Relaxed structures: amorphous Zr61Hf23Al16 oxide

A learned potential made each cell by melting and quenching, and DFT then relaxed it at 0 K.

A cell of the glass, with its volume free (Al6Hf8O67Zr21), relaxed in r2SCAN+rVV10:
102
Lattice="10.7724 0 0 0 10.7724 0 0 0 10.7724" pbc="T T T"
O 0.847 9.563 0.001
Zr 5.37 4.034 0.108
Zr 4.962 0.554 0.741
O 9.228 0.599 0.75
O 8.941 3.158 0.74
Hf 3.995 7.647 0.795
O 6.362 2.223 0.942
O 0.549 2.125 1.121
O 3.705 5.634 1.136
O 10.766 5.581 1.121
Al 1.804 5.586 1.167
Zr 8.442 9.511 1.226
O 2.949 0.586 1.28
Hf 2.554 2.637 1.275
O 8.082 6.398 1.3
O 4.614 9.395 1.516
O 1.989 7.382 1.64
Al 0.895 8.762 1.568
O 10.01 8.204 1.808
O 6.327 4.678 1.889
O 4.304 3.282 1.977
Al 9.631 6.49 2.088
O 7.097 8.603 2.325
O 2.057 4.348 2.47
Zr 9.378 1.929 2.58
O 5.598 0.587 2.731
O 4.894 7.137 2.682
O 1.115 9.981 2.812
Al 2.609 0.146 2.97
Zr 6.804 6.365 2.965
O 9.012 10.558 3.05
Zr 5.937 2.754 3.123
O 2.458 1.858 3.326
Hf 3.777 5.418 3.298
Zr 5.585 9.382 3.46
O 9.991 3.746 3.575
O 7.75 2.256 3.676
O 8.847 6.312 3.701
O 0.009 1.457 3.987
O 3.602 9.879 4.04
Zr 1.19 3.245 4.155
O 5.491 4.79 4.233
O 0.872 5.408 4.297
Zr 10.463 10.299 4.473
O 6.396 7.571 4.631
O 3.117 6.841 4.778
O 3.007 4.238 4.873
O 5.157 2.19 4.96
Zr 9.824 5.2 5.108
O 6.382 10.07 5.248
O 1.033 8.982 5.286
Zr 2.861 8.793 5.636
Al 1.982 5.73 5.685
O 9.082 9.258 5.689
Zr 6.579 1.153 6.136
O 0.672 3.446 6.145
Zr 4.663 3.947 6.149
Hf 7.268 8.3 6.234
O 0.378 6.303 6.394
O 0.071 0.555 6.451
O 8.955 4.128 6.627
O 8.47 1.256 6.716
O 6.454 3.138 6.816
O 8.449 6.742 6.975
O 2.992 5.29 7.146
O 5.627 5.46 7.214
O 3.063 10.25 7.156
Zr 10.096 2.45 7.296
O 2.864 7.778 7.436
O 3.5 2.721 7.489
O 5.636 8.136 7.534
Zr 9.595 10.164 7.479
O 5.688 0.512 7.83
O 7.713 9.571 7.856
Zr 7.33 4.446 8.042
Hf 10.204 6.745 8.039
Hf 4.349 6.657 8.329
O 0.099 8.648 8.28
Hf 3.781 0.924 8.367
Zr 2.335 4.048 8.681
O 0.656 5.301 8.783
Zr 2.09 9.124 8.867
O 9.595 0.748 9.045
O 8.928 3.256 8.961
O 0.635 2.675 9.069
O 1.92 0.415 9.157
Hf 6.209 9.327 9.183
O 6.439 3.028 9.369
O 4.023 4.907 9.437
O 9.13 5.859 9.565
O 4.333 10.172 9.735
O 6.604 5.447 9.808
O 2.812 7.577 9.892
O 5.344 7.623 10.054
O 7.894 8.376 10.235
Zr 7.9 1.897 10.279
O 3.887 2.237 10.332
Zr 10.35 4.196 10.322
Zr 0.366 0.778 10.397
Al 7.749 6.622 10.392
O 6.853 10.717 10.624
O 1.782 4.199 10.744

A cell of the glass, with its volume free (Al6Hf8O67Zr21), relaxed in r2SCAN+rVV10:
102
Lattice="10.6637 0 0 0 10.6637 0 0 0 10.6637" pbc="T T T"
O 2.847 1.867 0.079
O 10.166 1.326 0.219
O 5.54 4.838 0.327
O 6.536 0.592 0.579
Al 2.971 7.867 0.705
O 10.333 9.064 0.708
O 2.345 9.444 0.81
O 9.721 4.889 1.043
O 7.933 2.747 1.093
O 2.006 6.499 1.174
O 1.234 3.664 1.352
Zr 10.019 2.836 1.515
O 6.795 8.497 1.515
O 4.868 2.407 1.598
Zr 8.766 9.136 1.838
O 7.324 5.461 1.925
O 4.667 10.291 2.016
O 1.456 0.804 2.091
Zr 2.773 2.521 2.152
Zr 5.566 4.525 2.344
O 3.656 7.962 2.326
O 8.471 0.428 2.422
Al 8.944 5.72 2.432
O 3.526 4.507 2.541
Zr 6.394 1.153 2.565
O 9.495 7.315 2.576
Hf 2.788 10.021 2.828
Hf 5.51 8.582 3.054
Zr 2.84 6.277 3.208
O 10.074 2.525 3.434
O 6.54 3.06 3.387
O 5.168 6.365 3.474
O 0.855 6.015 3.706
O 3.395 1.177 3.787
Al 10.635 7.705 3.931
O 9.566 9.289 3.878
O 9.019 4.89 3.96
O 1.614 8.479 3.96
O 6.183 10.423 4.021
O 1.921 3.242 4.188
Zr 9.654 0.634 4.299
O 3.971 9.201 4.393
O 6.731 8.022 4.608
Zr 0.286 4.276 4.674
O 7.921 1.524 4.957
Zr 7.773 3.583 4.97
O 0.815 0.706 5.175
O 3.275 6.261 5.222
Hf 2.495 1.815 5.544
O 5.983 4.532 5.48
O 9.923 7.248 5.514
Hf 5.505 6.569 5.622
O 9.675 3.262 5.846
Zr 5.103 10.26 5.832
Zr 8.278 8.454 5.949
Zr 2.649 8.452 5.974
O 9.226 10.394 6.217
O 5.478 1.585 6.38
O 3.081 10.613 6.372
O 0.992 5.001 6.501
O 4.626 8.261 6.548
O 7.258 6.731 6.603
Al 2.805 5.327 6.737
O 3.273 3.446 6.77
O 0.867 8.92 6.788
O 6.816 9.821 6.847
Zr 7.64 1.018 6.996
O 7.55 3.151 7.01
O 1.086 2.273 7.139
Hf 5.539 3.509 7.299
Zr 0.411 0.165 7.389
O 4.546 5.496 7.356
Zr 0.172 6.861 7.397
O 2.249 6.935 7.4
O 9.31 5.414 7.817
Hf 9.825 3.462 7.862
O 9.007 7.993 7.952
O 9.346 1.341 8.166
Al 7.802 6.516 8.302
O 6.621 4.948 8.715
O 1.833 0.775 8.849
Hf 2.371 2.801 8.773
O 6.665 1.447 8.858
O 4.474 2.859 8.945
O 6.268 7.457 8.91
O 0.017 9.783 9.093
O 0.622 3.7 9.297
Zr 4.799 5.893 9.387
O 8.673 3.324 9.542
O 2.804 4.964 9.496
O 0.294 6.975 9.518
O 4.709 10.239 9.565
Al 9.624 8.425 9.692
O 8.369 6.615 10.091
O 8.152 9.578 10.143
Zr 8.2 1.313 10.171
Zr 6.105 8.973 10.172
Hf 4.877 1.378 10.289
O 4.346 7.576 10.415
Zr 1.002 5.336 10.549
Zr 1.087 0.069 10.617
Zr 7.705 4.779 10.58

A cell of the glass, with its volume free (Al4Hf8O64Zr21), relaxed in r2SCAN+rVV10:
97
Lattice="10.6041 0 0 0 10.6041 0 0 0 10.6041" pbc="T T T"
Zr 2.896 1.744 0.028
O 7.765 1.251 0.406
O 6.983 8.178 0.448
Al 7.671 10.103 0.529
O 4.173 3.352 0.577
O 6.573 4.951 0.583
O 9.005 4.541 0.823
Zr 9.541 2.155 0.927
Zr 6.013 2.584 0.906
Zr 3.03 8.194 0.862
O 1.404 9.502 0.894
O 1.976 4.038 1.447
Zr 0.337 5.285 1.376
Hf 3.745 5.078 1.637
O 2.086 6.596 1.646
O 4.801 6.926 1.603
O 2.523 1.414 2.041
O 4.359 9.457 2.008
O 7.64 2.857 2.192
O 9.997 0.626 2.302
O 10.512 3.271 2.313
Al 0.608 9.946 2.347
O 7.414 9.953 2.303
Hf 6.112 8.341 2.44
O 5.353 1.564 2.53
Hf 7.783 4.931 2.489
O 5.462 4.388 2.859
O 9.687 5.873 2.903
O 9.957 8.859 2.968
O 7.371 6.872 3.062
Zr 1.71 3.045 3.252
O 2.035 9.711 3.338
Hf 3.83 0.312 3.411
Al 8.815 10.243 3.428
O 2.912 4.752 3.671
Zr 6.796 2.054 3.983
Hf 9.186 7.428 4.189
O 8.489 1.108 4.435
O 3.32 2.206 4.36
O 7.944 3.979 4.367
O 5.478 8.396 4.376
O 5.657 0.376 4.643
Hf 4.642 4.249 4.734
O 0.624 4.037 4.793
O 8.124 9.182 4.837
O 2.922 7.155 4.996
O 0.416 7.206 5.074
Zr 1.622 8.976 5.227
O 0.045 10.193 5.269
Al 4.555 7.358 5.404
O 3.256 10.355 5.395
O 5.67 2.801 5.515
O 5.501 5.875 5.552
Zr 1.767 5.544 5.657
O 8.479 6.242 5.662
Zr 9.354 4.292 5.819
Zr 6.265 9.625 6.011
Zr 9.315 0.574 6.335
O 3.31 4.125 6.298
Zr 3.654 1.642 6.37
O 9.755 2.495 6.725
O 1.836 1.829 6.928
O 4.89 8.175 6.905
O 7.379 0.518 6.999
O 0.183 5.337 7.032
Zr 6.977 6.242 7.035
O 1.878 8.69 7.225
O 7.439 8.241 7.28
O 4.822 0.065 7.465
O 8.034 4.529 7.462
O 2.58 6.022 7.658
O 10.333 0.359 8.133
O 4.528 2.567 8.052
Zr 3.531 9.126 8.257
Zr 0.526 2.25 8.421
O 5.498 5.523 8.384
Zr 3.71 4.445 8.455
Zr 0.851 6.76 8.467
O 10.111 8.287 8.488
Zr 6.109 1.169 8.683
Hf 8.214 8.434 9.141
O 7.672 6.489 9.173
O 2.562 0.107 9.258
O 2.172 3.215 9.302
O 7 10.042 9.402
O 6.717 2.968 9.471
O 9.567 3.05 9.519
Zr 8.06 4.414 9.538
O 1.968 8.127 9.615
Hf 0.582 9.805 9.631
O 4.467 8.291 9.865
O 0.207 5.847 10.061
O 3.778 5.667 10.248
Zr 5.675 6.609 10.211
O 4.931 1.079 10.385
O 0.63 1.316 10.423
O 9.311 9.573 10.553

A cell of the glass, with its volume free (Al6Hf8O67Zr21), relaxed in r2SCAN+rVV10:
102
Lattice="10.64 0 0 0 10.64 0 0 0 10.64" pbc="T T T"
O 1.34 0.292 0.075
O 4.973 3.997 0.054
Zr 9.237 5.329 0.124
O 10.22 2.111 0.324
O 3.488 1.777 0.477
O 0.37 6.439 0.485
O 8.423 7.172 0.532
O 5.925 6.731 0.673
O 2.995 6.006 0.821
O 7.912 3.885 0.928
O 6.212 1.557 0.962
O 9.188 9.951 0.987
O 1.787 8.527 1.062
O 4.078 10.142 1.343
Zr 1.457 1.835 1.396
Zr 10.329 8.316 1.393
Zr 7.189 10.447 1.354
Zr 4.79 5.331 1.593
O 10.302 4.364 1.653
Hf 9.079 2.661 2.006
Zr 1.476 5.209 2.023
Al 7.318 7.13 1.99
Zr 4.634 1.742 2.185
Al 2.723 9.425 2.238
O 6.629 8.705 2.34
O 2.682 3.267 2.403
O 5.426 3.6 2.728
O 8.238 1.017 2.777
O 1.908 0.219 2.902
O 8.916 7.251 2.889
O 6.384 6.007 3.013
O 0.132 2.053 3.061
O 0.967 6.983 3.107
O 10.509 9.355 3.316
O 5.882 0.264 3.358
O 3.402 5.511 3.354
O 3.443 8.452 3.574
O 8.617 3.817 3.732
O 1.1 4.523 4.033
Zr 5.436 8.989 3.987
O 3.771 1.599 4.069
Hf 6.663 4.39 4.193
Zr 3.017 3.508 4.506
Zr 10.027 7.735 4.516
Hf 0.527 0.223 4.563
Zr 2.461 6.814 4.603
Hf 7.608 0.738 4.765
Zr 10.318 3.355 4.85
O 7.403 9.343 4.911
O 6.714 2.501 4.953
O 9.524 1.312 5.196
O 4.883 4.209 5.244
Al 3.614 0.659 5.542
O 1.375 2.432 5.529
O 5.687 7.424 5.501
O 0.751 6.753 5.714
O 4.603 9.889 5.749
O 10.434 9.315 5.859
O 2.78 5.073 5.98
O 1.993 0.174 6.092
O 8.73 7.242 6.103
Al 7.205 8.085 6.115
O 6.865 5.101 6.232
O 3.32 7.379 6.421
O 3.818 2.107 6.506
O 10.064 4.52 6.496
O 6.785 0.806 6.699
Hf 4.691 5.719 6.718
Zr 5.805 2.709 6.842
Al 1.778 1.714 7.261
Hf 1.281 5.352 7.324
Hf 4.477 8.683 7.484
Zr 8.385 5.048 7.607
O 6.653 8.762 7.641
Zr 9.967 8.372 7.743
O 7.594 3.217 7.972
O 1.655 3.428 7.981
O 4.784 4.17 7.967
O 8.897 10.014 8.247
O 5.222 6.906 8.32
O 0.684 6.959 8.329
O 0.217 1.476 8.377
O 8.615 6.988 8.538
Zr 6.867 0.094 8.593
O 2.829 1.39 8.725
O 4.853 10.202 8.735
O 5.571 1.926 8.86
O 2.673 5.551 8.851
O 2.963 8.667 9.026
O 10.009 4.43 9.114
Al 0.41 2.996 9.351
Zr 3.435 3.302 9.392
O 7.397 5.178 9.514
Zr 6.841 7.388 9.569
O 0.006 8.854 9.735
Zr 9.985 0.21 9.824
Hf 1.971 7.166 9.949
O 8.008 1.177 9.97
Zr 6.783 3.115 9.956
Zr 3.292 10.541 10.046
O 6.836 9.321 10.266
O 1.668 3.463 10.569

A cell of the glass, with its volume free (Al6Hf8O67Zr21), relaxed in r2SCAN+rVV10:
102
Lattice="10.714 0 0 0 10.714 0 0 0 10.714" pbc="T T T"
Zr 5.625 10.188 0.234
O 2.062 0.832 0.252
O 3.265 3.31 0.394
O 5.848 5.815 0.392
Zr 1.625 4.914 0.462
Zr 9.612 7.112 0.528
O 7.171 0.862 0.601
Zr 4.257 7.224 0.882
O 8.576 8.95 1.129
O 10.325 5.322 1.2
O 0.761 3.105 1.341
O 3.563 9.146 1.257
Zr 1.55 9.689 1.376
O 4.768 0.954 1.523
Al 3.155 1.815 1.466
O 6.005 3.524 1.523
O 0.621 7.838 1.537
O 7.895 6.696 1.581
O 8.91 2.238 2.119
O 10.675 10.677 2.056
O 5.815 9.103 2.18
Zr 6.669 1.8 2.342
Hf 6.497 5.407 2.398
O 1.992 5.456 2.431
O 4.473 6.07 2.509
Hf 9.921 3.94 2.575
O 2.534 0.505 2.704
Zr 7.7 8.478 2.912
O 3.127 2.859 2.996
Zr 4.221 9.962 3.236
O 7.888 10.578 3.238
O 8.106 4.529 3.276
Zr 9.694 0.813 3.51
Zr 0.923 7.063 3.485
O 2.245 8.727 3.517
O 6.522 7.01 3.739
O 9.514 7.756 3.656
Hf 3.536 4.694 3.763
O 5.604 0.655 3.863
O 0.168 2.699 3.96
O 5.593 4.481 4.17
O 10.479 5.331 4.159
Hf 2.093 1.686 4.423
O 7.57 2.194 4.35
O 0.603 0.215 4.83
Al 7.111 0.534 4.85
O 2.39 6.068 4.868
O 4.466 8.571 4.92
O 3.334 0.222 5.159
Zr 7.406 4.04 5.272
O 7.511 8.743 5.333
O 2.67 3.482 5.383
O 0.594 7.906 5.382
O 8.83 0.314 5.498
Hf 0.388 4.099 5.587
Zr 5.931 7.317 5.645
Zr 9.26 7.476 5.69
Zr 2.389 8.93 5.743
O 7.669 6.047 5.858
O 0.842 2.198 6.347
O 6.186 0.238 6.405
O 4.487 5.845 6.441
Al 4.433 0.298 6.593
O 6.177 3.382 6.606
Al 2.697 5.961 6.617
O 9.451 4.008 6.68
Zr 10.459 0.465 6.773
O 9.532 9.06 7.099
O 1.404 4.836 7.194
O 2.252 7.454 7.348
O 3.732 9.583 7.33
O 1.195 9.796 7.319
Zr 7.633 9.806 7.333
Al 5.135 4.478 7.384
O 10.075 6.554 7.378
O 3.492 1.448 7.52
O 6.668 7.946 7.64
Zr 2.204 2.913 7.835
O 8.682 0.907 7.864
O 3.8 4.01 8.407
Hf 0.49 8.01 8.364
O 1.058 1.272 8.637
Hf 10.04 4.907 8.623
O 5.955 5.296 8.674
Zr 2.622 10.521 8.894
O 0.993 3.728 9.447
Zr 6.787 6.852 9.402
O 7.324 10.05 9.402
Hf 7.889 1.756 9.529
O 6.168 2.711 9.5
O 4.436 0.095 9.61
O 9.249 3.193 9.636
O 8.604 5.986 9.651
O 0.507 6.307 9.712
O 9.673 8.528 9.658
O 1.6 9.086 9.91
O 9.574 0.645 10.332
Zr 4.995 4.055 10.321
O 5.528 8.189 10.305
Al 8.795 9.846 10.418
Zr 0.309 1.967 10.48
O 3.234 5.967 10.517

A cell of the glass, with its volume free (Al6Hf8O67Zr21), relaxed in r2SCAN+rVV10:
102
Lattice="10.738 0 0 0 10.738 0 0 0 10.738" pbc="T T T"
O 9.688 4.464 0.027
Zr 7.729 5.072 0.04
O 8.546 10.274 0.439
O 6.826 3.175 0.591
Zr 2.632 1.119 0.688
O 1.488 5.058 0.692
O 4.184 5.183 0.69
O 6.254 0.714 0.766
O 0.851 0.475 1.233
O 2.971 7.446 1.204
O 0.201 7.642 1.181
Hf 10.235 9.433 1.204
Hf 8.027 1.634 1.413
O 3.01 2.994 1.42
Zr 6.701 9.6 1.472
Zr 5.02 3.556 1.629
O 5.296 8.081 1.592
O 7.002 5.555 1.838
O 8.347 8.383 2.058
O 3.423 10.552 2.075
Zr 2.576 5.542 2.272
O 9.862 2.282 2.363
Zr 3.583 8.586 2.739
Al 0.343 1.129 2.788
O 7.818 0.209 2.896
O 9.558 5.27 2.881
Hf 8.114 6.73 3.097
O 10.405 10.214 3.144
O 4.925 2.252 3.245
O 7.592 2.978 3.2
O 4.402 5.021 3.17
Al 9.287 3.609 3.373
O 1.55 4.263 3.464
O 5.346 9.708 3.469
O 1.818 6.895 3.583
O 1.739 1.483 3.782
Zr 4.155 0.59 4.128
Al 8.983 10.567 4.185
O 9.506 7.155 4.514
O 6.683 7.283 4.451
O 2.617 9.724 4.533
Zr 0.346 5.747 4.567
O 4.19 7.701 4.644
Hf 6.43 2.682 4.852
O 10.101 3.795 4.913
Zr 5.152 5.848 4.863
O 9.961 1.064 5.029
Zr 2.327 3.191 5.033
O 5.962 0.738 5.181
O 6.832 4.743 5.301
Zr 6.214 9.176 5.322
O 8.193 9.48 5.301
O 4.458 3.642 5.431
Zr 1.137 0.238 5.528
O 3.214 1.347 5.815
Al 3.246 8.63 5.81
O 1.932 4.962 5.863
O 0.117 9.341 5.934
O 8.02 2.582 6.096
Al 9.899 2.484 6.255
O 1.057 2.259 6.416
Zr 9.531 8.003 6.375
O 0.158 6.523 6.519
O 4.485 9.685 6.468
O 4.396 5.921 6.723
Al 4.498 4.227 7.121
Hf 7.851 4.407 7.145
O 2.368 7.985 7.124
O 8.126 6.42 7.324
O 9.777 3.924 7.439
O 6.468 8.633 7.376
O 1.762 10.596 7.471
Zr 1.926 6.028 7.617
O 5.97 3.565 7.698
O 9.901 1.453 7.954
O 3.121 3.623 7.977
Zr 2.739 1.55 8.064
O 4.738 1.159 8.219
O 8.971 8.928 8.222
Zr 5.307 9.921 8.469
O 7.08 0.443 8.8
Hf 7.521 7.616 8.856
Zr 1.844 9.143 8.886
O 0.926 4.785 9.013
O 7.885 3.71 9.103
O 0.9 7.363 9.059
Zr 9.138 0.055 9.152
O 3.307 5.957 9.242
Zr 6.254 2.261 9.33
Hf 10.244 3.16 9.255
O 3.85 8.612 9.296
O 2.914 0.143 9.718
O 1.555 2.378 9.738
O 6.281 6.129 9.702
O 0.142 9.822 9.955
Hf 2.782 4.167 10.094
O 6.307 8.818 10.077
O 8.796 6.816 10.241
O 4.493 2.798 10.274
O 9.146 1.803 10.43
Zr 0.068 6.238 10.513
Zr 4.579 7.126 10.529
